Relaxed structures from a DFT study of N2H4 adsorbed on amorphous Al2O3 with 7.2 F per nm²

They can include metastable forms and reference structures, such as a clean host or a free molecule. Learned potentials proposed many of the starting structures, and made any amorphous part.

A slab (Al36F8H10N2O53), relaxed in r2SCAN+rVV10 with the first 52 atoms held:
109
Lattice="10.3634 0 0 -0.0736 10.699 0 0 0 28" pbc="T T F"
H 0.559 4.656 5
H 9.607 0.713 5.199
H 5.632 10.403 5.731
O 0.467 5.129 5.829
O 9.748 10.666 5.761
H 9.216 6.821 6.071
O 5.081 10.394 6.52
H 5.85 3.325 6.611
H 1.074 0.032 6.696
O 8.667 6.339 6.703
O 9.895 2.857 6.856
O 7.309 9.059 6.923
O 7.394 1.112 7.008
O 5.21 2.731 7.013
O 2.407 3.369 7.13
Al 9.449 4.684 7.081
Al 1.776 5.05 7.104
O 2.843 6.349 7.106
Al 8.641 10.293 7.097
O 1.708 0.529 7.281
Al 1.059 2.227 7.485
Al 5.694 1.061 7.626
O 7.882 4.029 7.639
O 9.609 8.793 7.656
Al 8.473 2.212 7.85
Al 5.698 9.097 7.78
Al 8.071 7.673 7.858
O 3.776 9.044 8.201
Al 3.864 3.176 8.336
O 0.419 4.942 8.326
O 9.387 0.712 8.424
Al 3.141 7.388 8.432
O 4.031 1.361 8.509
O 6.329 7.542 8.528
Al 2.936 10.63 8.5
O 5.972 10.427 8.972
Al 6.879 4.149 9.114
O 0.801 2.328 9.245
O 5.134 4.168 9.174
Al 10.305 8.272 9.16
O 1.593 7.613 9.329
O 9.011 7.104 9.36
O 7.605 2.534 9.503
O 2.728 4.054 9.619
Al 0.226 0.58 9.739
O 4.096 6.629 9.674
Al 0.954 4.024 9.782
O 1.936 10.629 9.955
O 7.274 5.504 10.122
Al 5.875 6.843 10.183
O 9.971 9.604 10.252
Al 4.009 4.947 10.604
Al 8.879 5.94 10.709
Al 5.888 10.096 10.681
O 10.068 4.598 10.893
Al 8.129 1.847 11.046
Al 1.993 7.234 11.04
O 9.807 1.268 11.229
O 6.34 8.381 11.205
O 7.004 0.572 11.467
O 2.486 5.623 11.533
O 5.217 5.718 11.642
O 0.309 7.431 11.649
Al 2.598 10.427 11.685
O 4.454 10.553 11.656
Al 10.079 9.134 11.9
O 2.772 8.525 11.976
O 8.043 3.242 12.12
O 2.286 1.428 12.324
O 5.201 2.501 12.3
O 8.617 5.903 12.532
O 0.902 10.175 12.589
Al 9.544 4.283 12.724
Al 0.44 1.19 12.753
Al 5.735 0.697 12.93
Al 7.058 8.488 12.942
O 8.84 8.518 12.938
F 0.396 2.988 12.97
Al 3.6 2.328 13.055
Al 6.619 3.172 13.192
Al 2.267 5.221 13.274
Al 9.97 6.954 13.339
Al 5.151 5.967 13.377
O 0.555 5.427 13.474
O 3.186 3.858 13.621
Al 2.769 8.136 13.719
O 6.592 9.995 13.668
O 6.5 7.064 13.806
O 3.479 6.518 13.851
O 6.158 4.646 14.006
F 4.262 1.028 14.053
O 9.503 1.135 14.053
O 6.807 1.684 14.076
F 1.069 7.871 14.144
O 8.722 4.087 14.418
Al 7.658 5.646 14.377
Al 7.888 0.386 14.662
F 3.419 9.311 14.65
F 9.041 6.762 14.855
Al 9.408 2.605 15.13
F 8.142 9.877 15.78
F 0.479 2.931 15.887
F 8.275 1.795 16.138
H 7.127 7.728 16.282
N 7.26 5.728 16.353
H 6.61 4.983 16.59
H 8.136 5.537 16.841
N 6.66 6.973 16.78
H 6.851 7.106 17.767

A slab (Al36F8H10N2O53), relaxed in r2SCAN+rVV10 with the first 52 atoms held:
109
Lattice="10.3634 0 0 -0.0736 10.699 0 0 0 28" pbc="T T F"
H 0.559 4.656 5
H 9.607 0.713 5.199
H 5.632 10.403 5.731
O 0.467 5.129 5.829
O 9.748 10.666 5.761
H 9.216 6.821 6.071
O 5.081 10.394 6.52
H 5.85 3.325 6.611
H 1.074 0.032 6.696
O 8.667 6.339 6.703
O 9.895 2.857 6.856
O 7.309 9.059 6.923
O 7.394 1.112 7.008
O 5.21 2.731 7.013
O 2.407 3.369 7.13
Al 9.449 4.684 7.081
Al 1.776 5.05 7.104
O 2.843 6.349 7.106
Al 8.641 10.293 7.097
O 1.708 0.529 7.281
Al 1.059 2.227 7.485
Al 5.694 1.061 7.626
O 7.882 4.029 7.639
O 9.609 8.793 7.656
Al 8.473 2.212 7.85
Al 5.698 9.097 7.78
Al 8.071 7.673 7.858
O 3.776 9.044 8.201
Al 3.864 3.176 8.336
O 0.419 4.942 8.326
O 9.387 0.712 8.424
Al 3.141 7.388 8.432
O 4.031 1.361 8.509
O 6.329 7.542 8.528
Al 2.936 10.63 8.5
O 5.972 10.427 8.972
Al 6.879 4.149 9.114
O 0.801 2.328 9.245
O 5.134 4.168 9.174
Al 10.305 8.272 9.16
O 1.593 7.613 9.329
O 9.011 7.104 9.36
O 7.605 2.534 9.503
O 2.728 4.054 9.619
Al 0.226 0.58 9.739
O 4.096 6.629 9.674
Al 0.954 4.024 9.782
O 1.936 10.629 9.955
O 7.274 5.504 10.122
Al 5.875 6.843 10.183
O 9.971 9.604 10.252
Al 4.009 4.947 10.604
Al 8.883 5.928 10.682
Al 5.917 10.082 10.668
O 10.067 4.587 10.902
Al 8.175 1.824 11.047
Al 1.977 7.308 11.04
O 6.351 8.366 11.19
O 9.856 1.257 11.288
O 7.032 0.556 11.466
O 2.436 5.687 11.469
O 5.214 5.702 11.635
O 4.476 10.535 11.6
O 0.299 7.462 11.681
Al 2.627 10.494 11.655
Al 10.051 9.176 11.919
O 2.767 8.575 11.997
O 8.038 3.225 12.116
O 2.356 1.482 12.28
O 5.191 2.452 12.382
O 8.605 5.892 12.498
O 0.919 10.171 12.62
Al 9.553 4.241 12.709
Al 5.726 0.684 12.888
Al 0.533 1.184 12.947
Al 6.998 8.437 12.941
O 8.801 8.503 12.945
F 0.444 3.005 13.042
Al 3.577 2.381 13.207
Al 6.626 3.123 13.216
Al 2.242 5.32 13.187
O 3.482 4.146 13.347
Al 4.979 5.79 13.378
Al 9.93 6.97 13.361
O 0.533 5.429 13.488
O 6.389 6.988 13.748
Al 2.665 8.199 13.729
O 6.553 9.955 13.653
O 3.386 6.603 13.865
F 4.302 0.849 14
O 6.149 4.601 14.047
O 9.391 1.18 14.083
O 6.789 1.645 14.109
Al 7.613 5.647 14.087
F 0.968 7.885 14.19
O 8.643 4.104 14.365
Al 7.846 0.312 14.624
H 2.234 0.25 14.774
N 1.635 1.079 14.816
F 8.871 6.682 14.843
F 3.14 9.356 14.803
N 2.519 2.215 14.983
Al 9.162 2.623 15.174
H 1.902 2.98 15.257
H 1.052 0.992 15.646
F 8.233 9.867 15.742
H 3.142 2.046 15.773
F 0.196 3.019 16.021
F 8.128 1.813 16.244

A slab (Al36F8H10N2O53), relaxed in r2SCAN+rVV10 with the first 52 atoms held:
109
Lattice="10.3634 0 0 -0.0736 10.699 0 0 0 28" pbc="T T F"
H 0.559 4.656 5
H 9.607 0.713 5.199
H 5.632 10.403 5.731
O 0.467 5.129 5.829
O 9.748 10.666 5.761
H 9.216 6.821 6.071
O 5.081 10.394 6.52
H 5.85 3.325 6.611
H 1.074 0.032 6.696
O 8.667 6.339 6.703
O 9.895 2.857 6.856
O 7.309 9.059 6.923
O 7.394 1.112 7.008
O 5.21 2.731 7.013
O 2.407 3.369 7.13
Al 9.449 4.684 7.081
Al 1.776 5.05 7.104
O 2.843 6.349 7.106
Al 8.641 10.293 7.097
O 1.708 0.529 7.281
Al 1.059 2.227 7.485
Al 5.694 1.061 7.626
O 7.882 4.029 7.639
O 9.609 8.793 7.656
Al 8.473 2.212 7.85
Al 5.698 9.097 7.78
Al 8.071 7.673 7.858
O 3.776 9.044 8.201
Al 3.864 3.176 8.336
O 0.419 4.942 8.326
O 9.387 0.712 8.424
Al 3.141 7.388 8.432
O 4.031 1.361 8.509
O 6.329 7.542 8.528
Al 2.936 10.63 8.5
O 5.972 10.427 8.972
Al 6.879 4.149 9.114
O 0.801 2.328 9.245
O 5.134 4.168 9.174
Al 10.305 8.272 9.16
O 1.593 7.613 9.329
O 9.011 7.104 9.36
O 7.605 2.534 9.503
O 2.728 4.054 9.619
Al 0.226 0.58 9.739
O 4.096 6.629 9.674
Al 0.954 4.024 9.782
O 1.936 10.629 9.955
O 7.274 5.504 10.122
Al 5.875 6.843 10.183
O 9.971 9.604 10.252
Al 4.009 4.947 10.604
Al 8.877 5.941 10.71
Al 5.891 10.096 10.682
O 10.068 4.602 10.893
Al 8.13 1.848 11.048
Al 1.994 7.237 11.041
O 9.809 1.269 11.228
O 6.34 8.379 11.209
O 7.01 0.567 11.471
O 2.49 5.626 11.534
O 5.221 5.712 11.637
O 0.313 7.436 11.652
Al 2.601 10.43 11.684
O 4.458 10.555 11.658
Al 10.079 9.139 11.902
O 2.778 8.526 11.979
O 8.047 3.243 12.123
O 2.293 1.431 12.324
O 5.214 2.498 12.311
O 8.616 5.908 12.532
O 0.905 10.179 12.588
Al 9.541 4.287 12.726
Al 0.446 1.197 12.75
Al 5.745 0.695 12.937
Al 7.057 8.487 12.949
O 8.84 8.517 12.938
F 0.403 2.997 12.957
Al 3.61 2.325 13.056
Al 6.631 3.172 13.207
Al 2.266 5.217 13.273
Al 9.972 6.955 13.336
Al 5.15 5.954 13.365
O 0.556 5.428 13.474
O 3.2 3.861 13.61
Al 2.777 8.13 13.718
O 6.597 9.994 13.68
O 6.479 7.069 13.819
O 3.483 6.511 13.855
O 9.513 1.147 14.047
O 6.161 4.647 14.016
F 4.264 1.022 14.056
O 6.816 1.681 14.084
F 1.078 7.873 14.145
O 8.719 4.089 14.424
Al 7.656 5.653 14.407
Al 7.908 0.39 14.667
F 3.467 9.271 14.666
F 9.054 6.759 14.856
Al 9.417 2.61 15.134
F 8.204 9.868 15.758
F 0.499 2.94 15.866
F 8.292 1.781 16.137
H 6.272 7.612 16.194
N 7.208 5.855 16.351
H 6.404 5.301 16.637
H 7.793 7.753 16.641
N 6.948 7.22 16.848
H 7.969 5.508 16.931
